Relaxed crystal structures

Hf3P2S3 (R-3m), relaxed in r2SCAN+rVV10:
{"group": "R-3m", "cell": {"a": 3.662, "c": 45.17}, "sites": [["Hf", "3a", 0, 0, 0], ["Hf", "6c", 0, 0, 0.206], ["P", "6c", 0, 0, 0.0986], ["S", "3b", 0, 0, 0.5], ["S", "6c", 0, 0, 0.3649]]}

Hf3P2S3 (P21/m), relaxed in r2SCAN+rVV10:
{"group": "P2_1/m", "cell": {"a": 8.004, "b": 3.56, "c": 12.012, "beta": 100.22}, "sites": [["Hf", "2e", 0.8935, 0.25, 0.5997], ["Hf", "2e", 0.123, 0.25, 0.8987], ["Hf", "2e", 0.3704, 0.25, 0.1929], ["P", "2e", 0.9793, 0.75, 0.7572], ["P", "2e", 0.192, 0.75, 0.054], ["S", "2e", 0.8105, 0.75, 0.4543], ["S", "2e", 0.3949, 0.75, 0.3493], ["S", "2e", 0.585, 0.75, 0.1462]]}

Hf3P2S3 (C2/m), relaxed in r2SCAN+rVV10:
{"group": "C2/m", "cell": {"a": 19.193, "b": 3.568, "c": 10.449, "beta": 116.37}, "sites": [["Hf", "4i", 1.0287, 0, 0.1811], ["Hf", "4i", 0.2855, 0, 0.7693], ["Hf", "4i", 0.3661, 0, 0.1573], ["P", "4i", 0.4356, 0, 0.9791], ["P", "4i", 0.7949, 0, 0.9547], ["S", "4i", 0.5116, 0, 0.3339], ["S", "4i", 0.8251, 0, 0.645], ["S", "4i", 0.8565, 0, 0.3293]]}

Hf2PS2 (P-3m1), relaxed in r2SCAN+rVV10:
{"group": "P-3m1", "cell": {"a": 3.637, "c": 8.998}, "sites": [["P", "1a", 0, 0, 0], ["Hf", "2d", "1/3", "2/3", 0.1719], ["S", "2d", "2/3", "1/3", 0.3305]]}

Hf3P2S3 (P3m1), relaxed in r2SCAN+rVV10:
{"group": "P3m1", "cell": {"a": 3.617, "c": 58.126}, "sites": [["S", "1a", 0, 0, 0], ["Hf", "1b", "1/3", "2/3", 0.0241], ["P", "1c", "2/3", "1/3", 0.0525], ["Hf", "1b", "1/3", "2/3", 0.0808], ["P", "1a", 0, 0, 0.106], ["Hf", "1c", "2/3", "1/3", 0.1311], ["P", "1b", "1/3", "2/3", 0.1595], ["Hf", "1c", "2/3", "1/3", 0.1881], ["P", "1a", 0, 0, 0.2131], ["Hf", "1b", "1/3", "2/3", 0.238], ["P", "1c", "2/3", "1/3", 0.2666], ["Hf", "1b", "1/3", "2/3", 0.2948], ["P", "1a", 0, 0, 0.3204], ["Hf", "1c", "2/3", "1/3", 0.3468], ["S", "1b", "1/3", "2/3", 0.3717], ["S", "1a", 0, 0, 0.4229], ["Hf", "1c", "2/3", "1/3", 0.4477], ["S", "1b", "1/3", "2/3", 0.4726], ["S", "1a", 0, 0, 0.5242], ["Hf", "1c", "2/3", "1/3", 0.549], ["S", "1b", "1/3", "2/3", 0.5739], ["S", "1a", 0, 0, 0.6255], ["Hf", "1c", "2/3", "1/3", 0.6503], ["S", "1b", "1/3", "2/3", 0.6752], ["P", "1a", 0, 0, 0.7254], ["P", "1c", "2/3", "1/3", 0.7453], ["S", "1a", 0, 0, 0.7979], ["Hf", "1b", "1/3", "2/3", 0.8228], ["S", "1c", "2/3", "1/3", 0.8476], ["S", "1a", 0, 0, 0.8992], ["Hf", "1b", "1/3", "2/3", 0.924], ["S", "1c", "2/3", "1/3", 0.9489]]}

Hf3P2S3 (C2/m), no spin, relaxed in r2SCAN+rVV10:
{"group": "C2/m", "cell": {"a": 6.38, "b": 3.672, "c": 28.247, "beta": 91.05}, "sites": [["P", "4i", 0.2935, 0, 0.0227], ["Hf", "4i", 0.6254, 0, 0.0735], ["P", "4i", 0.9668, 0, 0.1316], ["Hf", "4i", 0.6387, 0, 0.1889], ["S", "4i", 0.3102, 0, 0.237], ["S", "4i", 0.9871, 0, 0.3444], ["Hf", "4i", 0.3242, 0, 0.3947], ["S", "4i", 0.6614, 0, 0.4448]]}

Hf3P2S3 (P2/m), relaxed in r2SCAN+rVV10:
{"group": "P2/m", "cell": {"a": 6.322, "b": 3.647, "c": 29.806, "beta": 90.73}, "sites": [["Hf", "1a", 0, 0, 0], ["Hf", "1e", 0.5, 0.5, 0], ["S", "2m", 0.3362, 0, 0.048], ["S", "2n", 0.8361, 0.5, 0.0479], ["S", "2m", 0.6805, 0, 0.1479], ["S", "2n", 0.1698, 0.5, 0.1482], ["Hf", "2m", 0.0118, 0, 0.1959], ["Hf", "2n", 0.5061, 0.5, 0.1945], ["P", "2m", 0.3451, 0, 0.2463], ["P", "2n", 0.8492, 0.5, 0.2489], ["Hf", "2m", 0.6719, 0, 0.2981], ["P", "2m", -0.0013, 0, 0.3499], ["P", "2n", 0.4946, 0.5, 0.3474], ["Hf", "2m", 0.332, 0, 0.4004], ["Hf", "2n", 0.8376, 0.5, 0.4018], ["S", "2m", 0.6632, 0, 0.4483], ["S", "2n", 0.1741, 0.5, 0.4481]]}

Hf3P2S3 (P3m1), relaxed in r2SCAN+rVV10:
{"group": "P3m1", "cell": {"a": 3.622, "c": 115.088}, "sites": [["S", "1a", 0, 0, 0], ["Hf", "1b", "1/3", "2/3", 0.0122], ["P", "1c", "2/3", "1/3", 0.0265], ["Hf", "1b", "1/3", "2/3", 0.0408], ["P", "1a", 0, 0, 0.0535], ["Hf", "1c", "2/3", "1/3", 0.0661], ["P", "1b", "1/3", "2/3", 0.0805], ["Hf", "1c", "2/3", "1/3", 0.0949], ["P", "1a", 0, 0, 0.1075], ["Hf", "1b", "1/3", "2/3", 0.1201], ["P", "1c", "2/3", "1/3", 0.1345], ["Hf", "1b", "1/3", "2/3", 0.1489], ["P", "1a", 0, 0, 0.1614], ["Hf", "1c", "2/3", "1/3", 0.174], ["P", "1b", "1/3", "2/3", 0.1884], ["Hf", "1c", "2/3", "1/3", 0.2028], ["P", "1a", 0, 0, 0.2154], ["Hf", "1b", "1/3", "2/3", 0.2279], ["P", "1c", "2/3", "1/3", 0.2423], ["Hf", "1b", "1/3", "2/3", 0.2568], ["P", "1a", 0, 0, 0.2693], ["Hf", "1c", "2/3", "1/3", 0.2818], ["P", "1b", "1/3", "2/3", 0.2963], ["Hf", "1c", "2/3", "1/3", 0.3105], ["P", "1a", 0, 0, 0.3235], ["Hf", "1b", "1/3", "2/3", 0.3368], ["S", "1c", "2/3", "1/3", 0.3493], ["S", "1a", 0, 0, 0.3752], ["Hf", "1b", "1/3", "2/3", 0.3877], ["S", "1c", "2/3", "1/3", 0.4002], ["S", "1a", 0, 0, 0.4263], ["Hf", "1b", "1/3", "2/3", 0.4388], ["S", "1c", "2/3", "1/3", 0.4514], ["S", "1a", 0, 0, 0.4774], ["Hf", "1b", "1/3", "2/3", 0.49], ["S", "1c", "2/3", "1/3", 0.5025], ["S", "1a", 0, 0, 0.5286], ["Hf", "1b", "1/3", "2/3", 0.5411], ["S", "1c", "2/3", "1/3", 0.5536], ["S", "1a", 0, 0, 0.5797], ["Hf", "1b", "1/3", "2/3", 0.5922], ["S", "1c", "2/3", "1/3", 0.6048], ["S", "1a", 0, 0, 0.6309], ["Hf", "1b", "1/3", "2/3", 0.6434], ["S", "1c", "2/3", "1/3", 0.6559], ["S", "1a", 0, 0, 0.682], ["Hf", "1b", "1/3", "2/3", 0.6945], ["S", "1c", "2/3", "1/3", 0.707], ["S", "1a", 0, 0, 0.7331], ["Hf", "1b", "1/3", "2/3", 0.7457], ["S", "1c", "2/3", "1/3", 0.7582], ["S", "1a", 0, 0, 0.7843], ["Hf", "1b", "1/3", "2/3", 0.7968], ["S", "1c", "2/3", "1/3", 0.8093], ["S", "1a", 0, 0, 0.8354], ["Hf", "1b", "1/3", "2/3", 0.8479], ["S", "1c", "2/3", "1/3", 0.8605], ["S", "1a", 0, 0, 0.8865], ["Hf", "1b", "1/3", "2/3", 0.899], ["S", "1c", "2/3", "1/3", 0.9116], ["P", "1b", "1/3", "2/3", 0.9384], ["P", "1a", 0, 0, 0.948], ["P", "1c", "2/3", "1/3", 0.9645], ["P", "1b", "1/3", "2/3", 0.9742]]}

Hf3P2S3 (Cmcm), relaxed in r2SCAN+rVV10:
{"group": "Cmcm", "cell": {"a": 5.093, "b": 11.925, "c": 12.147}, "sites": [["Hf", "4c", 0, 0.2112, 0.25], ["Hf", "8f", 0, 0.1535, 0.5505], ["S", "4c", 0, 0.7477, 0.25], ["S", "8f", 0, 0.0463, 0.1235], ["P", "8f", 0, 0.3325, 0.0711]]}

Hf3P2S3 (C2/m), relaxed in r2SCAN+rVV10:
{"group": "C2/m", "cell": {"a": 13.077, "b": 3.55, "c": 13.234, "beta": 107.62}, "sites": [["Hf", "4i", 0.0261, 0, 0.227], ["Hf", "4i", 0.2229, 0, 0.1288], ["Hf", "4i", 0.2936, 0, 0.4069], ["P", "4i", 0.3105, 0, 0.728], ["P", "4i", 0.4419, 0, 0.9158], ["S", "4i", 0.1189, 0, 0.4569], ["S", "4i", 0.1578, 0, 0.9213], ["S", "4i", 0.4155, 0, 0.2939]]}
